Relaxed point defects in Ba2V2O7 (P-1)

Each is one defect in a periodic cell, named by the atoms that it adds and removes. Nearby atoms may have rearranged, and its site needn't be the most stable one. Unless it was free, the lattice is the bulk crystal's, which may come from another functional.

Sb in place of one V atom (Ba16O56SbV15), loosely relaxed in r2SCAN:
88
Lattice="7.2898 -7.3438 -0.0011 7.382 7.3437 -0.0109 0.5724 2.1852 13.3829" pbc="T T T"
O 5.149 0.591 0.301
O 12.481 0.583 0.314
O 7.311 -2.281 0.566
O 2.95 2.45 0.638
O 10.273 2.44 0.611
O 7.367 5.062 0.581
V 8.536 -1.218 1.075
V 8.59 6.126 1.1
V 4.214 1.671 1.423
V 11.532 1.674 1.412
Ba 4.996 -1.78 1.925
Ba 12.334 -1.786 1.909
O 7.823 -0.032 2.033
Ba 8.01 -4.568 2.09
O 9.56 -2.139 2.068
O 0.489 -0.026 2.052
Ba 8.064 2.776 2.099
O 9.609 5.203 2.097
O 5.184 -4.551 2.2
O 5.252 2.786 2.197
O 3.601 0.661 2.635
O 10.902 0.674 2.628
O 6.795 -2.637 4.007
O 6.837 4.702 4.015
O 9.675 -4.007 4.458
Ba 9.178 -1.045 4.522
O 9.703 3.369 4.462
O 7.572 -5.753 4.594
O 11.955 -1.136 4.62
O 7.613 1.612 4.626
Ba 9.237 6.22 4.579
O 4.631 -1.136 4.664
Ba 4.918 1.745 4.793
Ba 12.257 1.735 4.78
V 5.867 -2.099 5.33
V 5.891 5.256 5.318
V 8.792 -4.998 5.485
V 8.839 2.377 5.51
O 2.568 1.125 5.998
O 9.922 1.156 5.976
O 5.248 -3.393 6.199
O 5.272 3.967 6.203
O 6.966 -1.101 6.384
O 6.985 6.27 6.359
O 8.196 -4.076 6.952
O 9.991 -1.584 7.041
O 8.289 3.263 7.007
O 9.982 5.574 7.16
O 5.346 1.057 7.365
O 12.682 1.081 7.374
V 6.444 7.171 7.848
V 6.401 -0.183 7.853
Sb 9.389 -3.012 8.045
V 9.375 4.288 8.044
Ba 3.015 0.423 8.61
Ba 10.33 0.552 8.575
O 7.634 0.564 8.739
O 10.618 3.343 8.73
O 7.691 7.9 8.727
Ba 5.983 -4.037 8.819
O 3.359 3.185 8.8
Ba 6.07 3.277 8.797
O 5.503 -1.152 8.898
O 5.563 6.192 8.897
O 8.441 4.831 9.357
O 8.28 -2.556 9.48
O 11.672 1.527 10.746
O 4.37 1.478 10.781
O 10.023 -0.613 11.151
O 10.054 6.726 11.19
O 5.618 -3.03 11.305
Ba 7.174 -0.603 11.26
O 7.437 2.219 11.319
O 14.737 2.193 11.341
O 5.681 4.317 11.274
Ba 7.226 6.755 11.259
Ba 2.917 3.938 11.514
Ba 10.235 3.965 11.466
V 11.044 0.504 11.943
V 3.715 0.49 11.985
V 6.647 -3.954 12.292
V 6.703 3.397 12.269
O 12.299 -0.266 12.75
O 7.873 -2.894 12.81
O 4.96 -0.296 12.79
O 7.916 4.466 12.793
O 10.085 1.586 13.047
O 2.766 1.587 13.085

Sb in place of one V atom (Ba16O56SbV15, charge +2), loosely relaxed in r2SCAN:
88
Lattice="7.2898 -7.3438 -0.0011 7.382 7.3437 -0.0109 0.5724 2.1852 13.3829" pbc="T T T"
O 7.81 1.269 0.027
O 12.452 0.63 0.22
O 5.059 0.489 0.275
O 10.413 2.679 0.428
O 7.457 4.93 0.513
O 2.906 2.439 0.602
O 7.771 -2.119 0.771
Sb 8.615 -0.295 1.106
V 8.597 6.079 1.066
V 11.388 1.637 1.245
V 4.167 1.662 1.383
O 9.034 -2.185 1.695
Ba 12.432 -1.813 1.804
O 7.728 7.239 1.924
Ba 4.998 -1.777 1.983
Ba 7.959 -4.692 2.136
O 10.269 0.489 2.078
O 5.228 2.789 2.11
O 9.605 5.238 2.145
O 12.358 2.523 2.296
Ba 8.029 2.907 2.354
O 7.521 0.117 2.542
O 3.524 0.7 2.613
O 6.77 4.766 3.941
O 6.659 -2.739 4.024
O 9.592 -4.017 4.385
O 11.856 -1.085 4.462
O 4.538 -1.169 4.634
Ba 9.071 -1.223 4.637
O 9.689 3.331 4.562
Ba 9.194 6.234 4.635
O 7.509 -5.753 4.667
Ba 4.864 1.742 4.764
O 7.491 1.773 4.796
Ba 12.169 1.731 4.874
V 5.793 5.323 5.225
V 5.763 -2.12 5.333
V 8.762 -4.979 5.502
V 8.807 2.367 5.638
O 9.821 1.046 6.005
O 2.552 1.149 5.988
O 5.195 4.042 6.111
O 5.154 -3.394 6.242
O 6.884 -1.086 6.329
O 6.897 6.311 6.278
O 8.265 -4.03 6.972
O 8.286 3.283 7.121
O 9.958 -1.749 7.185
O 9.964 5.62 7.19
O 12.623 1.041 7.395
O 5.338 1.132 7.37
V 6.385 -0.136 7.808
V 6.442 7.166 7.815
V 9.365 -3.056 8.048
V 9.417 4.315 8.087
Ba 3.03 0.503 8.593
Ba 10.322 0.456 8.59
O 7.694 7.955 8.642
Ba 6.05 -4.06 8.711
O 7.645 0.571 8.686
O 3.326 3.359 8.731
O 10.682 3.358 8.714
Ba 6.066 3.353 8.829
O 5.52 -1.107 8.88
O 5.661 6.15 8.908
O 8.423 -2.536 9.371
O 8.54 4.846 9.446
O 11.858 1.406 10.672
O 4.355 1.636 10.782
Ba 7.21 -0.679 11.131
O 5.715 -3.048 11.193
O 10.048 -0.592 11.172
O 10.169 6.784 11.181
Ba 7.318 6.912 11.164
Ba 10.406 4.064 11.317
O 7.576 -5.053 11.375
O 7.308 1.948 11.398
Ba 2.881 3.957 11.474
O 6.324 4.425 11.559
V 11.149 0.486 11.904
V 3.805 0.568 11.979
V 6.714 -3.912 12.255
V 6.881 3.14 12.46
O 12.373 -0.326 12.717
O 5.11 -0.178 12.742
O 7.842 -2.787 12.833
O 10.323 1.749 12.933
O 2.805 1.583 13.111

Sb in place of one V atom (Ba16O56SbV15, charge -2), loosely relaxed in r2SCAN:
88
Lattice="7.2898 -7.3438 -0.0011 7.382 7.3437 -0.0109 0.5724 2.1852 13.3829" pbc="T T T"
O 5.132 0.642 0.209
O 12.543 0.599 0.313
O 7.089 -2.149 0.569
O 10.287 2.474 0.646
O 7.237 5.243 0.551
O 2.967 2.469 0.691
V 8.496 6.269 1.057
Sb 8.105 -0.654 1.291
V 4.232 1.643 1.426
V 11.557 1.668 1.404
Ba 11.974 -1.858 1.807
Ba 4.869 -1.878 1.992
O 0.52 0.177 2
Ba 8.034 -4.281 2.057
Ba 8.037 2.958 2.053
O 9.468 5.286 2.057
O 5.234 -4.577 2.164
O 9.369 -1.86 2.168
O 5.271 2.747 2.213
O 3.621 0.602 2.615
O 10.949 0.702 2.651
O 6.947 -0.342 2.876
O 6.884 4.794 3.84
O 6.565 -3.06 4.233
O 9.592 -3.874 4.423
O 9.942 3.487 4.483
Ba 9.221 6.337 4.531
O 11.916 -1.238 4.63
Ba 9.103 -1.079 4.631
O 7.833 1.796 4.569
O 7.721 -5.857 4.668
O 4.506 -1.324 4.737
Ba 5.263 1.338 4.662
Ba 12.432 1.746 4.727
V 5.924 5.17 5.192
V 8.923 -4.983 5.483
V 5.73 -2.257 5.462
V 9.071 2.462 5.488
O 2.805 1.198 5.896
O 10.083 1.167 5.923
O 5.432 3.777 5.993
O 7.017 6.181 6.268
O 5.1 -3.455 6.45
O 6.87 -1.145 6.378
O 8.323 -4.207 7.031
O 8.44 3.249 7.009
O 9.875 -1.787 7.194
O 10.012 5.619 7.241
O 12.725 0.993 7.286
O 5.39 1.031 7.393
V 6.484 7.085 7.747
V 6.414 -0.234 7.897
V 9.335 -3.114 8.069
V 9.45 4.291 8.098
Ba 10.373 0.443 8.505
Ba 3.025 0.529 8.555
O 7.689 0.5 8.733
Ba 6.097 3.291 8.694
O 3.345 3.361 8.749
O 5.596 6.068 8.745
O 7.71 7.833 8.657
O 10.671 3.355 8.843
Ba 6.042 -4.198 8.898
O 5.51 -1.155 8.966
O 8.365 -2.63 9.372
O 8.432 4.793 9.359
O 12.067 1.174 10.486
O 4.354 1.541 10.741
O 9.975 -0.578 11.032
O 9.98 6.826 11.121
O 5.696 4.327 11.168
Ba 7.177 6.832 11.204
O 7.44 -5.078 11.334
O 5.642 -3.037 11.325
O 7.5 2.306 11.285
Ba 7.206 -0.487 11.387
Ba 10.241 4.012 11.504
Ba 2.967 4.073 11.483
V 11.18 0.44 11.777
V 3.651 0.565 11.94
V 6.718 3.468 12.214
V 6.71 -3.912 12.308
O 12.282 -0.474 12.696
O 4.844 -0.279 12.749
O 10.478 1.662 12.722
O 7.914 -2.817 12.8
O 7.879 4.594 12.753
O 2.718 1.669 13.04

Sb in place of one V atom (Ba16O56SbV15, charge -1, atomic moments summing to 0.8 μB), loosely relaxed in r2SCAN:
88
Lattice="7.2898 -7.3438 -0.0011 7.382 7.3437 -0.0109 0.5724 2.1852 13.3829" pbc="T T T"
O 5.157 0.601 0.245
O 12.533 0.611 0.294
O 7.195 -2.259 0.52
O 2.96 2.436 0.607
O 10.274 2.454 0.603
O 7.34 5.094 0.565
Sb 8.389 -0.875 1.099
V 8.569 6.148 1.084
V 4.222 1.657 1.39
V 11.543 1.681 1.385
Ba 12.206 -1.81 1.843
Ba 4.976 -1.786 1.932
O 0.51 0.017 2.037
Ba 8.043 -4.446 2.064
O 9.545 -2.033 2.096
Ba 8.033 2.773 2.136
O 9.578 5.211 2.082
O 5.184 -4.548 2.186
O 5.235 2.785 2.18
O 7.419 0.006 2.546
O 3.605 0.643 2.599
O 10.897 0.689 2.596
O 6.831 4.738 3.93
O 6.735 -2.741 4.067
O 9.677 -4.003 4.459
O 9.724 3.389 4.491
Ba 9.223 6.239 4.549
O 7.573 -5.739 4.621
Ba 9.148 -1.125 4.571
O 11.937 -1.139 4.628
O 4.578 -1.192 4.676
O 7.576 1.735 4.725
Ba 12.259 1.737 4.745
Ba 4.938 1.67 4.752
V 5.9 5.245 5.259
V 5.814 -2.143 5.359
V 8.806 -4.992 5.502
V 8.871 2.398 5.554
O 2.585 1.112 5.974
O 9.922 1.12 5.964
O 5.321 3.931 6.131
O 5.207 -3.423 6.26
O 7.005 6.251 6.307
O 6.921 -1.106 6.371
O 8.253 -4.111 7.001
O 8.328 3.26 7.063
O 9.925 -1.783 7.173
O 9.983 5.589 7.192
O 12.667 1.03 7.325
O 5.334 1.058 7.374
V 6.45 7.141 7.794
V 6.392 -0.19 7.854
V 9.336 -3.088 8.045
V 9.409 4.291 8.085
Ba 10.331 0.44 8.539
Ba 2.999 0.471 8.581
O 7.642 0.547 8.722
O 3.306 3.32 8.71
O 7.679 7.897 8.685
Ba 6.025 -4.121 8.819
Ba 6.065 3.295 8.75
O 10.658 3.346 8.758
O 5.593 6.124 8.82
O 5.509 -1.16 8.903
O 8.399 -2.57 9.364
O 8.469 4.82 9.398
O 11.889 1.362 10.569
O 4.332 1.534 10.747
O 10.025 -0.607 11.093
O 10.046 6.756 11.145
O 5.722 4.325 11.225
Ba 7.25 6.765 11.228
O 7.437 -5.137 11.322
O 5.685 -3.041 11.283
Ba 7.203 -0.575 11.304
O 7.448 2.213 11.282
Ba 2.958 3.996 11.451
Ba 10.308 3.978 11.453
V 11.167 0.46 11.825
V 3.696 0.522 11.953
V 6.733 3.403 12.231
V 6.718 -3.953 12.277
O 12.355 -0.371 12.691
O 4.933 -0.276 12.747
O 7.933 -2.882 12.785
O 7.954 4.456 12.772
O 10.358 1.626 12.867
O 2.753 1.6 13.064

Sb in place of one V atom (Ba16O56SbV15, charge +1, atomic moments summing to 0.8 μB), loosely relaxed in r2SCAN:
88
Lattice="7.2898 -7.3438 -0.0011 7.382 7.3437 -0.0109 0.5724 2.1852 13.3829" pbc="T T T"
O 12.533 0.607 0.231
O 5.182 0.56 0.322
O 7.232 -2.222 0.565
O 7.29 5.108 0.592
O 2.967 2.414 0.685
O 10.288 2.383 0.658
V 8.483 -1.187 1.068
V 8.527 6.16 1.105
V 11.581 1.621 1.4
V 4.235 1.625 1.452
Ba 12.243 -1.857 1.917
Ba 4.912 -1.832 1.953
O 7.822 0.021 2.039
Ba 7.996 -4.557 2.076
O 9.484 -2.132 2.06
O 0.446 0 2.073
Ba 8.069 2.796 2.102
O 9.52 5.209 2.107
O 5.2 -4.586 2.205
O 5.266 2.744 2.228
O 10.997 0.585 2.616
O 3.623 0.612 2.662
O 6.773 -2.598 3.975
O 6.596 4.537 4.174
O 9.64 -4.087 4.431
Ba 9.042 -0.915 4.42
O 9.662 3.407 4.479
O 7.519 -5.849 4.594
O 7.614 1.611 4.64
Ba 9.169 6.183 4.602
O 4.563 -1.19 4.672
O 11.828 -1.168 4.755
Ba 4.928 1.674 4.801
Ba 12.234 1.745 4.784
V 5.856 -2.087 5.317
V 5.727 5.21 5.446
V 8.76 -5.103 5.459
V 8.822 2.403 5.536
O 2.566 1.035 5.977
O 9.915 1.194 5.987
O 5.32 -3.406 6.209
O 6.932 -0.992 6.291
O 6.893 6.197 6.384
O 4.974 3.999 6.469
O 8.298 -4.202 6.966
O 9.812 -1.445 7.035
O 8.266 3.272 7.039
O 9.957 5.579 7.176
Sb 10.146 -3.396 7.389
O 5.29 1.018 7.424
O 12.658 1.057 7.391
V 6.425 -0.179 7.842
V 6.389 7.132 7.882
V 9.385 4.286 8.071
O 9.129 -1.897 8.352
Ba 10.296 0.584 8.642
Ba 6.08 -4.065 8.727
Ba 2.983 0.369 8.666
O 10.66 3.365 8.726
O 7.65 7.844 8.75
O 7.593 0.648 8.758
O 5.652 -1.248 8.884
O 5.489 6.169 8.923
Ba 6.192 3.136 8.971
O 3.422 3.158 9.01
O 8.471 4.818 9.403
O 4.466 1.362 10.839
O 11.676 1.491 10.784
O 7.445 -5.058 11.236
O 5.681 -2.997 11.209
O 9.92 -0.587 11.187
O 9.986 6.746 11.214
Ba 7.054 -0.462 11.339
O 5.745 4.317 11.34
Ba 7.182 6.783 11.301
O 7.511 2.251 11.369
Ba 3.029 4.022 11.545
Ba 10.296 3.988 11.484
V 3.673 0.464 12.034
V 10.995 0.494 11.971
V 6.7 -3.908 12.215
V 6.77 3.411 12.344
O 7.908 -2.819 12.718
O 12.22 -0.327 12.774
O 4.845 -0.402 12.864
O 7.968 4.494 12.855
O 2.741 1.607 13.102
O 10.072 1.606 13.068

Sb in place of one V atom (Ba16O56SbV15, charge +4), loosely relaxed in r2SCAN:
88
Lattice="7.2898 -7.3438 -0.0011 7.382 7.3437 -0.0109 0.5724 2.1852 13.3829" pbc="T T T"
O 7.806 1.308 0.036
O 12.444 0.641 0.226
O 5.037 0.501 0.28
O 10.435 2.706 0.425
O 7.479 4.903 0.5
O 2.886 2.465 0.64
O 7.779 -2.096 0.723
Sb 8.629 -0.221 1.05
V 8.59 6.063 1.071
V 11.389 1.65 1.245
V 4.154 1.666 1.398
O 8.971 -2.229 1.569
Ba 12.484 -1.794 1.803
O 7.676 7.186 1.941
Ba 4.937 -1.811 1.982
O 10.214 0.518 2.073
O 5.23 2.778 2.117
Ba 7.926 -4.779 2.157
O 9.59 5.229 2.164
O 12.352 2.525 2.306
Ba 8.042 2.925 2.353
O 7.482 0.002 2.489
O 3.507 0.697 2.625
O 6.668 -2.733 4.02
O 6.741 4.698 3.992
O 9.571 -4.023 4.367
O 11.879 -1.061 4.442
Ba 9.109 -1.252 4.65
O 9.69 3.304 4.576
Ba 9.178 6.237 4.649
O 7.506 -5.769 4.691
O 4.547 -1.171 4.665
O 7.508 1.718 4.737
Ba 4.865 1.764 4.769
Ba 12.162 1.731 4.886
V 5.772 5.331 5.246
V 5.791 -2.112 5.343
V 8.764 -4.981 5.506
V 8.792 2.335 5.628
O 9.806 1.019 6.011
O 2.563 1.156 5.988
O 5.099 4.08 6.135
O 5.196 -3.393 6.253
O 6.921 -1.084 6.323
O 6.891 6.299 6.283
O 8.284 -4.012 6.971
O 8.26 3.269 7.095
O 10.055 -1.781 7.179
O 9.953 5.61 7.176
O 12.623 1.04 7.401
O 5.368 1.146 7.359
V 6.408 -0.125 7.795
V 6.447 7.169 7.819
V 9.399 -3.07 8.046
V 9.4 4.294 8.058
Ba 10.333 0.441 8.603
Ba 3.049 0.493 8.583
O 7.705 7.961 8.632
Ba 6.078 -4.079 8.73
O 7.66 0.579 8.688
O 10.678 3.349 8.677
O 3.321 3.323 8.752
O 5.534 -1.097 8.861
Ba 6.069 3.354 8.862
O 5.675 6.156 8.919
O 8.467 -2.491 9.348
O 8.54 4.831 9.425
O 11.901 1.379 10.668
O 4.368 1.652 10.803
Ba 7.199 -0.667 11.119
O 5.723 -3.036 11.19
O 10.048 -0.582 11.19
O 10.165 6.812 11.181
Ba 7.31 6.938 11.16
Ba 10.426 4.108 11.299
O 7.593 -5.024 11.382
O 7.284 1.973 11.416
Ba 2.878 3.976 11.498
O 6.302 4.446 11.564
V 11.164 0.488 11.902
V 3.798 0.585 11.992
V 6.714 -3.896 12.262
V 6.853 3.169 12.469
O 12.363 -0.329 12.742
O 5.104 -0.178 12.742
O 7.831 -2.765 12.85
O 10.328 1.773 12.905
O 2.81 1.591 13.139

Sb in place of one V atom (Ba16O56SbV15, charge +3, atomic moments summing to 0.9 μB), loosely relaxed in r2SCAN:
88
Lattice="7.2898 -7.3438 -0.0011 7.382 7.3437 -0.0109 0.5724 2.1852 13.3829" pbc="T T T"
O 7.802 1.378 0.038
O 12.431 0.66 0.23
O 5.029 0.55 0.287
O 10.415 2.71 0.436
O 7.498 4.895 0.494
O 2.874 2.521 0.632
O 7.858 -2.159 0.689
Sb 8.638 -0.143 1.018
V 8.603 6.065 1.06
V 11.379 1.665 1.252
V 4.134 1.724 1.401
O 8.978 -2.277 1.515
Ba 12.511 -1.764 1.817
O 7.669 7.192 1.902
Ba 4.919 -1.772 1.987
O 10.209 0.523 2.084
O 5.229 2.816 2.129
Ba 7.926 -4.849 2.179
O 9.59 5.245 2.173
O 12.348 2.54 2.305
O 7.456 -0.096 2.439
Ba 8.045 2.958 2.392
O 3.484 0.747 2.615
O 6.659 -2.737 3.993
O 6.78 4.76 3.962
O 9.561 -4.022 4.356
O 11.873 -1.075 4.449
O 4.55 -1.149 4.618
O 9.694 3.303 4.561
O 7.515 -5.79 4.7
Ba 9.113 -1.243 4.719
O 7.524 1.696 4.743
Ba 9.198 6.22 4.69
Ba 4.875 1.75 4.773
Ba 12.167 1.742 4.896
V 5.793 5.325 5.237
V 5.775 -2.109 5.31
V 8.769 -4.984 5.507
V 8.804 2.333 5.624
O 9.832 1.033 6.019
O 2.575 1.162 5.99
O 5.168 4.05 6.109
O 5.161 -3.372 6.225
O 6.898 -1.082 6.311
O 6.895 6.296 6.299
O 8.28 -4.016 6.964
O 8.278 3.276 7.086
O 9.997 -1.759 7.205
O 9.975 5.605 7.199
O 5.355 1.144 7.352
O 12.63 1.05 7.398
V 6.4 -0.123 7.786
V 6.446 7.174 7.825
V 9.381 -3.063 8.06
V 9.408 4.295 8.073
Ba 3.05 0.502 8.584
Ba 10.335 0.452 8.594
O 7.706 7.96 8.64
Ba 6.055 -4.043 8.686
O 7.655 0.582 8.673
O 10.671 3.343 8.715
O 3.326 3.341 8.755
Ba 6.058 3.373 8.786
O 5.529 -1.093 8.857
O 5.663 6.167 8.925
O 8.434 -2.536 9.374
O 8.533 4.832 9.434
O 11.915 1.367 10.668
O 4.376 1.65 10.798
Ba 7.183 -0.685 11.069
O 5.724 -3.054 11.174
O 10.06 -0.588 11.193
O 10.169 6.812 11.181
Ba 7.306 6.936 11.151
Ba 10.435 4.12 11.293
O 7.592 -5.048 11.42
O 7.312 1.948 11.492
Ba 2.873 3.972 11.485
O 6.29 4.426 11.522
V 11.182 0.48 11.898
V 3.818 0.583 11.986
V 6.713 -3.897 12.261
V 6.845 3.186 12.475
O 5.118 -0.179 12.742
O 7.822 -2.755 12.845
O 12.37 -0.323 12.762
O 10.313 1.772 12.89
O 2.832 1.594 13.14
